Relaxed structures from a DFT study of these cases:
- (cyclopentadienyl)tris(dimethylamido)hafnium adsorbed on a full inhibitor layer of acetylacetone (enol) (bound by Hacac → C5H7O2* + ½ H2; 2.5 per nm²) on bare Ru(0001)
- the reaction [C5H6O2]H* + HfCp(NMe2)3 → [C5H6O2]Hf(C5H5)(NMe2)2* + HNMe2 (HfCp(NMe2)3 = (cyclopentadienyl)tris(dimethylamido)hafnium) at a full inhibitor layer of acetylacetone (enol) (bound by Hacac → C5H7O2* + ½ H2; 2.5 per nm²) on bare Ru(0001)
- the reaction HfCp(NMe2)3 → C11H22HfN3* + H* (by C-H scission; HfCp(NMe2)3 = (cyclopentadienyl)tris(dimethylamido)hafnium) at a full inhibitor layer of acetylacetone (enol) (bound by Hacac → C5H7O2* + ½ H2; 2.5 per nm²) on bare Ru(0001)
- the reaction HfCp(NMe2)3 → Hf(C5H5)(NMe2)2* + NMe2* (HfCp(NMe2)3 = (cyclopentadienyl)tris(dimethylamido)hafnium) at a full inhibitor layer of acetylacetone (enol) (bound by Hacac → C5H7O2* + ½ H2; 2.5 per nm²) on bare Ru(0001)
- (cyclopentadienyl)tris(dimethylamido)hafnium adsorbed on a full inhibitor layer of acetylacetone (enol) (bound by Hacac → C5H7O2* + ½ H2; 2.5 per nm²), less one molecule per cell, on bare Ru(0001)
- the reaction [C5H6O2]H* + HfCp(NMe2)3 → [C5H6O2]Hf(C5H5)(NMe2)2* + HNMe2 (HfCp(NMe2)3 = (cyclopentadienyl)tris(dimethylamido)hafnium) at a full inhibitor layer of acetylacetone (enol) (bound by Hacac → C5H7O2* + ½ H2; 2.5 per nm²), less one molecule per cell, on bare Ru(0001)
- the reaction HfCp(NMe2)3 → C11H22HfN3* + H* (by C-H scission; HfCp(NMe2)3 = (cyclopentadienyl)tris(dimethylamido)hafnium) at a full inhibitor layer of acetylacetone (enol) (bound by Hacac → C5H7O2* + ½ H2; 2.5 per nm²), less one molecule per cell, on bare Ru(0001)
- the reaction HfCp(NMe2)3 → Hf(C5H5)(NMe2)2* + NMe2* (HfCp(NMe2)3 = (cyclopentadienyl)tris(dimethylamido)hafnium) at a full inhibitor layer of acetylacetone (enol) (bound by Hacac → C5H7O2* + ½ H2; 2.5 per nm²), less one molecule per cell, on bare Ru(0001)

They can include metastable forms and reference structures, such as a clean host or a free molecule. Learned potentials proposed many of the starting structures, and made any amorphous part.

A slab (C31H51HfN3O8Ru100), relaxed in r2SCAN+rVV10 with the first 50 atoms held:
194
Lattice="13.485 0 0 -6.7425 11.6784 0 0 0 30" pbc="T T F"
Ru 0 1.557 6
Ru 2.697 1.557 6
Ru 5.394 1.557 6
Ru 8.091 1.557 6
Ru 10.788 1.557 6
Ru -1.349 3.893 6
Ru 1.348 3.893 6
Ru 4.045 3.893 6
Ru 6.742 3.893 6
Ru 9.439 3.893 6
Ru -2.697 6.229 6
Ru 0 6.229 6
Ru 2.697 6.229 6
Ru 5.394 6.229 6
Ru 8.091 6.229 6
Ru -4.046 8.564 6
Ru -1.349 8.564 6
Ru 1.348 8.564 6
Ru 4.045 8.564 6
Ru 6.742 8.564 6
Ru -5.394 10.9 6
Ru -2.697 10.9 6
Ru 0 10.9 6
Ru 2.697 10.9 6
Ru 5.394 10.9 6
Ru 1.348 0.779 8.126
Ru 4.045 0.779 8.126
Ru 6.742 0.779 8.126
Ru 9.439 0.779 8.126
Ru 12.136 0.779 8.126
Ru 0 3.114 8.126
Ru 2.697 3.114 8.126
Ru 5.394 3.114 8.126
Ru 8.091 3.114 8.126
Ru 10.788 3.114 8.126
Ru -1.349 5.45 8.126
Ru 1.348 5.45 8.126
Ru 4.045 5.45 8.126
Ru 6.742 5.45 8.126
Ru 9.439 5.45 8.126
Ru -2.697 7.786 8.126
Ru 0 7.786 8.126
Ru 2.697 7.786 8.126
Ru 5.394 7.786 8.126
Ru 8.091 7.786 8.126
Ru -4.046 10.121 8.126
Ru -1.349 10.121 8.126
Ru 1.348 10.121 8.126
Ru 4.045 10.121 8.126
Ru 6.742 10.121 8.126
Ru 5.39 1.563 10.247
Ru -1.343 3.891 10.247
Ru 1.354 3.894 10.248
Ru -2.71 6.228 10.25
Ru 8.088 6.235 10.241
Ru -1.349 8.567 10.246
Ru 0.01 10.911 10.238
Ru 2.71 10.906 10.222
Ru 2.691 1.548 10.255
Ru 10.784 1.548 10.254
Ru -0.003 1.55 10.255
Ru 8.1 1.555 10.263
Ru 4.045 3.899 10.254
Ru 6.749 3.903 10.261
Ru 9.435 3.897 10.255
Ru 0.009 6.221 10.254
Ru 2.711 6.23 10.253
Ru 5.4 6.232 10.256
Ru -4.052 8.553 10.259
Ru 1.367 8.563 10.257
Ru 4.035 8.559 10.266
Ru 6.743 8.562 10.257
Ru -5.398 10.899 10.251
Ru -2.706 10.903 10.253
Ru 5.38 10.905 10.253
Ru 1.323 0.783 12.332
Ru 4.024 0.827 12.32
Ru 6.698 0.784 12.289
Ru 12.138 0.757 12.288
Ru -0.009 3.097 12.275
Ru 2.694 3.099 12.267
Ru 5.403 3.14 12.27
Ru 8.083 3.125 12.33
Ru 10.837 3.099 12.272
Ru -1.329 5.432 12.268
Ru 6.732 5.447 12.292
Ru 9.479 5.415 12.35
Ru -2.646 7.772 12.292
Ru -0.005 7.791 12.252
Ru 5.386 7.786 12.289
Ru -4.038 10.102 12.296
Ru -1.346 10.122 12.258
Ru 1.31 10.101 12.309
Ru 4.068 10.113 12.291
Ru 6.677 10.125 12.282
Ru 1.31 5.432 12.355
Ru 4.092 5.427 12.381
Ru 2.701 7.785 12.359
Ru 8.048 7.829 12.441
Ru 9.492 0.812 12.469
H -2.751 11.65 14.295
O 6.757 0.634 14.391
O 1.433 0.839 14.449
C 2.29 6.105 14.445
O 2.455 7.422 14.426
O -2.714 7.67 14.411
C 8.191 8.853 14.433
C 0.774 10.05 14.42
C 1.032 11.455 14.428
C 3.797 1.052 14.487
C 9.383 1.718 14.463
O 8.288 2.626 14.521
H 3.275 4.172 14.538
C 9.899 5.449 14.507
C 0.984 5.535 14.531
C -3.772 6.858 14.455
C 8.4 7.45 14.545
O -4.163 9.7 14.476
C 9.107 0.319 14.558
H 7.486 2.013 14.586
C 3.48 5.248 14.573
H -3.386 9.045 14.558
H 6.671 10.406 14.608
H 11.055 3.111 14.653
H -0.251 9.776 14.687
H -2.578 5.159 14.798
H 0.183 6.223 14.797
H 1.525 9.384 14.827
H 7.603 6.838 14.941
H 0.893 4.539 14.957
H 9.112 4.855 14.964
H 3.133 11.354 14.966
C 2.508 1.179 15.092
H 4.615 1.455 15.077
H 5.386 3.577 15.117
H 6.188 8.772 15.115
C 7.014 9.481 15.101
H 11.349 1.485 15.246
C 10.589 2.26 15.166
H 6.585 4.856 15.258
C 4.556 5.541 15.444
H 0.296 1.109 15.499
C 5.622 4.504 15.644
H 4.201 9.8 15.67
H 2.807 8.149 16.092
H 7.293 9.765 16.127
H 10.308 2.599 16.171
O 4.623 6.604 16.162
O 0.005 1.371 16.428
C 2.35 1.629 16.443
H 5.751 4.327 16.716
H 6.922 6.852 16.728
C 4.163 9.524 16.728
H 3.237 1.863 17.015
N 3.048 8.59 16.991
H 5.128 9.065 16.966
H 1.633 10.18 16.956
C 1.13 1.69 17.06
H 3.097 4.199 17.07
H 1.201 6.065 17.125
H 4.062 10.414 17.347
H 1.008 8.614 17.491
C 1.868 9.282 17.533
H 7.777 5.596 17.64
C 7.236 6.553 17.723
C 2.852 4.814 17.921
C 1.839 5.795 17.955
H 7.968 7.297 18.084
Hf 4.117 6.968 18.255
C 0.924 2.093 18.474
H 0.311 2.997 18.515
N 6.092 6.473 18.597
H 2.059 9.561 18.568
H 0.379 1.307 19.003
H 1.867 2.289 18.977
H 6.229 8.931 19.066
C 3.477 4.777 19.191
C 1.837 6.372 19.242
H 4.3 4.138 19.477
H 1.175 7.155 19.578
H 5.261 10.326 19.579
N 4.275 8.449 19.715
C 5.477 9.265 19.783
C 6.518 6.132 19.939
H 6.99 5.136 19.971
C 2.848 5.745 20.01
H 7.261 6.849 20.322
H 5.679 6.134 20.637
H 3.121 9.97 20.642
H 2.446 8.343 20.772
C 3.378 8.904 20.756
H 5.927 9.222 20.787
H 3.102 5.973 21.034
H 3.845 8.808 21.75

A slab (C29H44HfN2O8Ru100), relaxed in r2SCAN+rVV10 with the first 50 atoms held:
184
Lattice="13.485 0 0 -6.7425 11.6784 0 0 0 30" pbc="T T F"
Ru 0 1.557 6
Ru 2.697 1.557 6
Ru 5.394 1.557 6
Ru 8.091 1.557 6
Ru 10.788 1.557 6
Ru -1.349 3.893 6
Ru 1.348 3.893 6
Ru 4.045 3.893 6
Ru 6.742 3.893 6
Ru 9.439 3.893 6
Ru -2.697 6.229 6
Ru 0 6.229 6
Ru 2.697 6.229 6
Ru 5.394 6.229 6
Ru 8.091 6.229 6
Ru -4.046 8.564 6
Ru -1.349 8.564 6
Ru 1.348 8.564 6
Ru 4.045 8.564 6
Ru 6.742 8.564 6
Ru -5.394 10.9 6
Ru -2.697 10.9 6
Ru 0 10.9 6
Ru 2.697 10.9 6
Ru 5.394 10.9 6
Ru 1.348 0.779 8.126
Ru 4.045 0.779 8.126
Ru 6.742 0.779 8.126
Ru 9.439 0.779 8.126
Ru 12.136 0.779 8.126
Ru 0 3.114 8.126
Ru 2.697 3.114 8.126
Ru 5.394 3.114 8.126
Ru 8.091 3.114 8.126
Ru 10.788 3.114 8.126
Ru -1.349 5.45 8.126
Ru 1.348 5.45 8.126
Ru 4.045 5.45 8.126
Ru 6.742 5.45 8.126
Ru 9.439 5.45 8.126
Ru -2.697 7.786 8.126
Ru 0 7.786 8.126
Ru 2.697 7.786 8.126
Ru 5.394 7.786 8.126
Ru 8.091 7.786 8.126
Ru -4.046 10.121 8.126
Ru -1.349 10.121 8.126
Ru 1.348 10.121 8.126
Ru 4.045 10.121 8.126
Ru 6.742 10.121 8.126
Ru -1.343 3.892 10.245
Ru 1.354 3.893 10.242
Ru 0.004 6.226 10.25
Ru 2.706 6.23 10.24
Ru 5.394 6.231 10.236
Ru 8.092 6.234 10.246
Ru 0.011 10.907 10.242
Ru 2.71 10.9 10.226
Ru -0.002 1.547 10.254
Ru 8.099 1.549 10.259
Ru 10.787 1.546 10.252
Ru 2.691 1.551 10.267
Ru 5.392 1.559 10.258
Ru 4.04 3.904 10.254
Ru 6.752 3.9 10.255
Ru 9.438 3.894 10.252
Ru -2.712 6.226 10.252
Ru -4.052 8.552 10.255
Ru -1.353 8.568 10.25
Ru 1.366 8.563 10.261
Ru 4.033 8.552 10.265
Ru 6.742 8.559 10.264
Ru -5.399 10.902 10.255
Ru -2.706 10.909 10.259
Ru 5.379 10.904 10.252
Ru 1.333 0.787 12.334
Ru 4.026 0.812 12.331
Ru 6.706 0.762 12.291
Ru 12.136 0.762 12.285
Ru -0.014 3.091 12.269
Ru 2.693 3.126 12.279
Ru 5.408 3.121 12.273
Ru 8.097 3.114 12.315
Ru 10.839 3.099 12.269
Ru -1.331 5.431 12.267
Ru 9.473 5.413 12.347
Ru 6.742 5.455 12.273
Ru -2.658 7.767 12.299
Ru -0.013 7.797 12.254
Ru 5.367 7.774 12.287
Ru -4.037 10.099 12.29
Ru -1.352 10.119 12.26
Ru 1.316 10.089 12.328
Ru 4.056 10.103 12.287
Ru 6.682 10.127 12.294
Ru 9.494 0.808 12.449
Ru 1.27 5.441 12.354
Ru 4.133 5.411 12.435
Ru 2.696 7.771 12.37
Ru 8.042 7.805 12.425
C 3.153 5.012 14.343
O 6.785 0.608 14.388
C 9.39 1.718 14.45
H 5.174 3.158 14.39
C 2.099 6.032 14.402
O 2.415 7.318 14.393
O -2.797 7.661 14.421
C 8.15 8.888 14.408
H 6.639 10.488 14.361
H -2.804 11.415 14.446
C 1.067 11.433 14.437
C 9.136 0.317 14.541
C 3.84 0.829 14.512
O 1.461 0.861 14.458
O 8.283 2.608 14.506
H 2.802 3.98 14.513
C 9.788 5.457 14.513
C 0.744 5.602 14.526
C -3.873 6.868 14.462
O -4.185 9.694 14.459
C 0.825 10.029 14.468
H 7.491 1.975 14.57
H 11.054 3.128 14.625
C 4.55 5.257 14.605
C 8.305 7.481 14.561
H -3.424 9.002 14.55
H -0.2 9.754 14.726
H -2.702 5.159 14.837
H 0.018 6.366 14.799
H 6.466 4.304 14.897
H 0.547 4.614 14.934
H 8.982 4.869 14.941
H 1.577 9.377 14.899
H 3.176 11.363 14.931
C 5.403 4.069 14.983
H 7.495 6.907 15.001
H 6.122 8.915 15.044
C 6.962 9.597 14.953
C 2.559 1.136 15.087
H 4.677 1.214 15.087
C 10.59 2.28 15.147
H 11.354 1.511 15.243
O 4.918 6.362 15.333
H 0.352 1.416 15.419
H 3.875 9.166 15.462
H 7.207 10.024 15.934
H 5.206 3.769 16.025
H 10.302 2.633 16.145
H 4.66 10.621 16.123
O 0.084 1.827 16.301
C 2.439 1.733 16.383
C 4.081 9.72 16.385
H 3.081 4.354 16.834
H 3.117 10.059 16.797
C 1.226 2.041 16.942
H 3.338 1.904 16.959
H 8.549 5.315 17.204
H 1.834 6.675 17.247
Hf 5.014 6.898 17.233
N 4.803 8.907 17.333
H 8.82 7.663 17.37
H 6.98 4.555 17.467
C 3.298 5.046 17.633
N 6.994 6.654 17.691
C 7.634 5.359 17.812
C 2.623 6.266 17.863
H 7.48 8.69 17.899
C 7.934 7.707 18.022
H 0.573 3.606 18.212
C 1.051 2.626 18.294
H 5.727 10.479 18.394
C 4.302 4.903 18.617
C 5.055 9.623 18.563
H 4.992 4.077 18.716
H 2.001 2.744 18.808
H 0.386 1.991 18.884
H 7.923 5.136 18.852
C 3.204 6.877 18.998
H 4.127 10.02 19.005
H 8.295 7.622 19.06
H 5.533 8.977 19.307
H 2.916 7.828 19.421
C 4.25 6.044 19.46
H 4.893 6.234 20.307

A slab (C26H44HfN3O6Ru100), relaxed in r2SCAN+rVV10 with the first 50 atoms held:
180
Lattice="13.485 0 0 -6.7425 11.6784 0 0 0 27.5" pbc="T T F"
Ru 0 1.557 6
Ru 2.697 1.557 6
Ru 5.394 1.557 6
Ru 8.091 1.557 6
Ru 10.788 1.557 6
Ru -1.349 3.893 6
Ru 1.348 3.893 6
Ru 4.045 3.893 6
Ru 6.742 3.893 6
Ru 9.439 3.893 6
Ru -2.697 6.229 6
Ru 0 6.229 6
Ru 2.697 6.229 6
Ru 5.394 6.229 6
Ru 8.091 6.229 6
Ru -4.046 8.564 6
Ru -1.349 8.564 6
Ru 1.348 8.564 6
Ru 4.045 8.564 6
Ru 6.742 8.564 6
Ru -5.394 10.9 6
Ru -2.697 10.9 6
Ru 0 10.9 6
Ru 2.697 10.9 6
Ru 5.394 10.9 6
Ru 1.348 0.779 8.126
Ru 4.045 0.779 8.126
Ru 6.742 0.779 8.126
Ru 9.439 0.779 8.126
Ru 12.136 0.779 8.126
Ru 0 3.114 8.126
Ru 2.697 3.114 8.126
Ru 5.394 3.114 8.126
Ru 8.091 3.114 8.126
Ru 10.788 3.114 8.126
Ru -1.349 5.45 8.126
Ru 1.348 5.45 8.126
Ru 4.045 5.45 8.126
Ru 6.742 5.45 8.126
Ru 9.439 5.45 8.126
Ru -2.697 7.786 8.126
Ru 0 7.786 8.126
Ru 2.697 7.786 8.126
Ru 5.394 7.786 8.126
Ru 8.091 7.786 8.126
Ru -4.046 10.121 8.126
Ru -1.349 10.121 8.126
Ru 1.348 10.121 8.126
Ru 4.045 10.121 8.126
Ru 6.742 10.121 8.126
Ru -1.344 3.893 10.246
Ru 1.357 3.897 10.241
Ru 4.042 3.894 10.242
Ru -2.711 6.23 10.25
Ru 2.706 6.222 10.243
Ru 5.399 6.226 10.238
Ru -1.354 8.57 10.246
Ru 1.351 8.573 10.245
Ru 0.01 10.914 10.241
Ru 2.714 10.906 10.225
Ru 8.099 1.55 10.264
Ru 0.004 1.554 10.258
Ru 2.694 1.557 10.254
Ru 5.391 1.561 10.259
Ru 10.787 1.553 10.251
Ru 6.746 3.892 10.254
Ru 9.438 3.897 10.255
Ru 0.008 6.219 10.256
Ru 8.091 6.239 10.256
Ru -4.055 8.559 10.257
Ru 4.044 8.559 10.273
Ru 6.744 8.567 10.277
Ru -5.399 10.901 10.253
Ru -2.705 10.906 10.255
Ru 5.384 10.905 10.258
Ru -0.014 7.791 12.249
Ru 1.322 0.81 12.3
Ru 4.027 0.814 12.307
Ru 6.696 0.777 12.3
Ru 12.164 0.774 12.294
Ru 0.007 3.092 12.284
Ru 2.7 3.093 12.278
Ru 5.379 3.105 12.268
Ru 8.089 3.109 12.323
Ru 10.839 3.106 12.275
Ru -1.332 5.433 12.268
Ru 6.751 5.425 12.277
Ru 9.48 5.42 12.35
Ru -2.655 7.779 12.295
Ru 2.673 7.812 12.3
Ru 5.377 7.773 12.327
Ru -4.038 10.13 12.301
Ru -1.351 10.129 12.259
Ru 1.309 10.1 12.313
Ru 4.07 10.133 12.29
Ru 6.692 10.152 12.305
Ru 4.095 5.378 12.427
Ru 1.301 5.461 12.365
Ru 8.059 7.83 12.44
Ru 9.501 0.808 12.467
O 6.778 0.627 14.412
C 4.804 5.819 14.423
C 2.317 6.263 14.444
O 2.578 7.573 14.401
O -2.755 7.707 14.411
C 8.178 8.946 14.446
C 0.81 10.048 14.447
C 1.058 11.451 14.445
C 9.401 1.717 14.461
O 8.298 2.618 14.515
H 6.861 5.079 14.541
C 3.453 5.364 14.506
C 9.83 5.506 14.514
C 0.982 5.79 14.54
C -3.832 6.919 14.462
O 5.048 7.219 14.514
H -3.388 9.078 14.544
O -4.153 9.755 14.452
C 9.136 0.317 14.562
H 7.499 1.995 14.581
H 11.026 3.16 14.648
C 8.353 7.542 14.576
H 4.107 7.606 14.585
H 6.686 10.537 14.592
H 1.568 0.521 14.71
H -0.219 9.775 14.692
H -2.651 5.219 14.821
H 0.233 6.533 14.81
H -2.547 11.598 14.764
H 3.274 4.366 14.887
H 1.556 9.393 14.885
H 0.83 4.809 14.978
H 9.044 4.918 14.981
H 7.55 6.977 15.028
H 3.161 11.35 14.98
H 5.615 3.964 15.094
C 5.893 5.019 15.07
C 7.043 9.64 15.129
C 3.725 0.777 15.23
C 2.344 1.101 15.2
H 11.387 1.532 15.208
C 10.601 2.284 15.157
H 6.204 8.965 15.268
C 2.147 2.253 15.999
C 4.372 1.715 16.069
H 6.064 5.374 16.096
H 7.406 9.997 16.103
H -0.144 0.841 16.234
H 10.32 2.602 16.169
H 1.201 2.742 16.183
H 5.425 1.719 16.306
H -1.751 9.216 16.266
C 3.398 2.625 16.544
H -1.232 10.808 16.856
H -3.861 8.273 17.011
C -1.766 9.895 17.133
H 3.577 3.45 17.218
H 5.678 11.369 17.206
C 13.126 0.535 17.258
Hf 2.849 0.381 17.589
N -3.122 10.18 17.558
H 12.595 1.362 17.757
C -3.828 8.955 17.875
H -1.189 9.404 17.931
N 0.847 0.171 17.966
H -4.855 9.164 18.178
H -3.335 8.411 18.694
H 6.642 10.423 19.217
C -6.23 11.334 19.287
N 3.557 1.053 19.382
H 2.222 2.678 19.354
H -1.773 11.235 19.763
H -0.06 0.391 19.872
C 3.057 2.288 19.945
H -5.327 11.091 19.853
H 3.831 3.071 19.99
C 4.619 0.497 20.189
H 5.48 1.181 20.265
H 2.687 2.14 20.971
H 4.279 0.298 21.218

A slab (C26H44HfN3O6Ru100), relaxed in r2SCAN+rVV10 with the first 50 atoms held:
180
Lattice="13.485 0 0 -6.7425 11.6784 0 0 0 27.5" pbc="T T F"
Ru 0 1.557 6
Ru 2.697 1.557 6
Ru 5.394 1.557 6
Ru 8.091 1.557 6
Ru 10.788 1.557 6
Ru -1.349 3.893 6
Ru 1.348 3.893 6
Ru 4.045 3.893 6
Ru 6.742 3.893 6
Ru 9.439 3.893 6
Ru -2.697 6.229 6
Ru 0 6.229 6
Ru 2.697 6.229 6
Ru 5.394 6.229 6
Ru 8.091 6.229 6
Ru -4.046 8.564 6
Ru -1.349 8.564 6
Ru 1.348 8.564 6
Ru 4.045 8.564 6
Ru 6.742 8.564 6
Ru -5.394 10.9 6
Ru -2.697 10.9 6
Ru 0 10.9 6
Ru 2.697 10.9 6
Ru 5.394 10.9 6
Ru 1.348 0.779 8.126
Ru 4.045 0.779 8.126
Ru 6.742 0.779 8.126
Ru 9.439 0.779 8.126
Ru 12.136 0.779 8.126
Ru 0 3.114 8.126
Ru 2.697 3.114 8.126
Ru 5.394 3.114 8.126
Ru 8.091 3.114 8.126
Ru 10.788 3.114 8.126
Ru -1.349 5.45 8.126
Ru 1.348 5.45 8.126
Ru 4.045 5.45 8.126
Ru 6.742 5.45 8.126
Ru 9.439 5.45 8.126
Ru -2.697 7.786 8.126
Ru 0 7.786 8.126
Ru 2.697 7.786 8.126
Ru 5.394 7.786 8.126
Ru 8.091 7.786 8.126
Ru -4.046 10.121 8.126
Ru -1.349 10.121 8.126
Ru 1.348 10.121 8.126
Ru 4.045 10.121 8.126
Ru 6.742 10.121 8.126
Ru 2.69 1.552 10.248
Ru 5.392 1.561 10.249
Ru -1.345 3.894 10.246
Ru 1.354 3.896 10.242
Ru 4.043 3.895 10.243
Ru 2.707 6.22 10.246
Ru 5.396 6.227 10.238
Ru -1.353 8.569 10.246
Ru 1.351 8.572 10.247
Ru -5.4 10.9 10.25
Ru -2.703 10.905 10.248
Ru 0.011 10.912 10.244
Ru 2.713 10.905 10.228
Ru 0.002 1.554 10.25
Ru 8.097 1.551 10.262
Ru 10.787 1.553 10.254
Ru 6.746 3.894 10.251
Ru 9.439 3.898 10.258
Ru -2.709 6.228 10.251
Ru 0.008 6.219 10.258
Ru 8.092 6.241 10.264
Ru -4.053 8.56 10.255
Ru 4.044 8.559 10.274
Ru 6.742 8.567 10.282
Ru 5.382 10.903 10.26
Ru 1.331 0.804 12.286
Ru 4.019 0.806 12.277
Ru 6.688 0.774 12.303
Ru 12.17 0.776 12.293
Ru 0.011 3.082 12.285
Ru 2.702 3.072 12.282
Ru 5.376 3.094 12.266
Ru 8.083 3.11 12.319
Ru 10.84 3.107 12.28
Ru -1.332 5.435 12.272
Ru 6.746 5.424 12.279
Ru -2.655 7.782 12.297
Ru -0.013 7.791 12.253
Ru 2.673 7.803 12.305
Ru 5.373 7.772 12.329
Ru -1.357 10.137 12.26
Ru 1.312 10.1 12.317
Ru 4.067 10.13 12.291
Ru -4.032 10.155 12.308
Ru 6.695 10.156 12.318
Ru 4.088 5.373 12.431
Ru 9.476 5.427 12.353
Ru 1.3 5.454 12.363
Ru 8.067 7.818 12.411
Ru 9.493 0.807 12.459
O 6.781 0.628 14.418
C 9.386 1.754 14.448
C 4.818 5.812 14.43
C 2.329 6.221 14.449
O 2.572 7.535 14.403
O -2.774 7.733 14.41
O 8.272 2.636 14.504
H 6.884 5.087 14.513
C 3.476 5.335 14.522
C 9.772 5.549 14.519
C 0.999 5.73 14.544
C -3.867 6.968 14.459
O 5.048 7.214 14.522
C 8.198 9.029 14.462
H -3.374 9.12 14.547
O -4.13 9.809 14.466
C 0.857 10.058 14.459
H 6.718 10.642 14.489
C 1.073 11.466 14.451
C 9.145 0.352 14.565
H 7.481 2.001 14.581
H 10.998 3.224 14.565
H 4.103 7.59 14.593
C 8.331 7.62 14.57
H -0.158 9.757 14.718
H -2.717 5.258 14.846
H 0.243 6.46 14.826
H 3.313 4.338 14.918
H 1.628 9.428 14.891
H 4.226 0.733 15.015
H 1.739 1.714 15
H 0.867 4.742 14.975
H 8.976 4.977 14.986
H 7.506 7.074 15.004
H 3.179 11.402 14.987
C 10.591 2.353 15.103
H 5.652 3.963 15.094
C 5.924 5.019 15.056
C 7.048 9.756 15.073
H 11.387 1.613 15.162
H 6.201 9.093 15.227
C 3.819 1.443 15.725
C 2.5 1.948 15.734
H 7.391 10.178 16.029
H 10.327 2.703 16.109
H 6.11 5.378 16.077
H -1.875 9.436 16.08
H -0.008 1.333 16.165
H -1.3 11.051 16.534
H 12.411 0.018 16.666
C 4.502 1.987 16.837
C 2.367 2.817 16.848
C -1.79 10.153 16.911
C -0.402 0.812 17.037
H -3.878 8.537 17.041
H 5.526 1.778 17.118
H 1.472 3.351 17.135
C 3.607 2.845 17.529
N -3.083 10.451 17.484
H 12.448 1.515 17.6
H -1.121 9.686 17.652
Hf 2.704 0.534 17.842
N 0.653 0.27 17.864
C -3.745 9.225 17.891
H -4.734 9.425 18.31
H 3.83 3.406 18.425
H 6.254 10.31 18.585
H -3.162 8.686 18.654
C 6.799 11.193 18.956
H 12.817 0.128 19.513
H -5.927 10.855 19.663
N 3.038 0.66 19.85
H 1.604 2.191 20.004
H -2.226 10.874 20.062
C 2.353 1.679 20.617
C -2.72 11.647 20.652
H 4.795 0.652 21.037
H 3.046 2.442 21.009
H 1.826 1.246 21.481
H -3.185 11.167 21.527
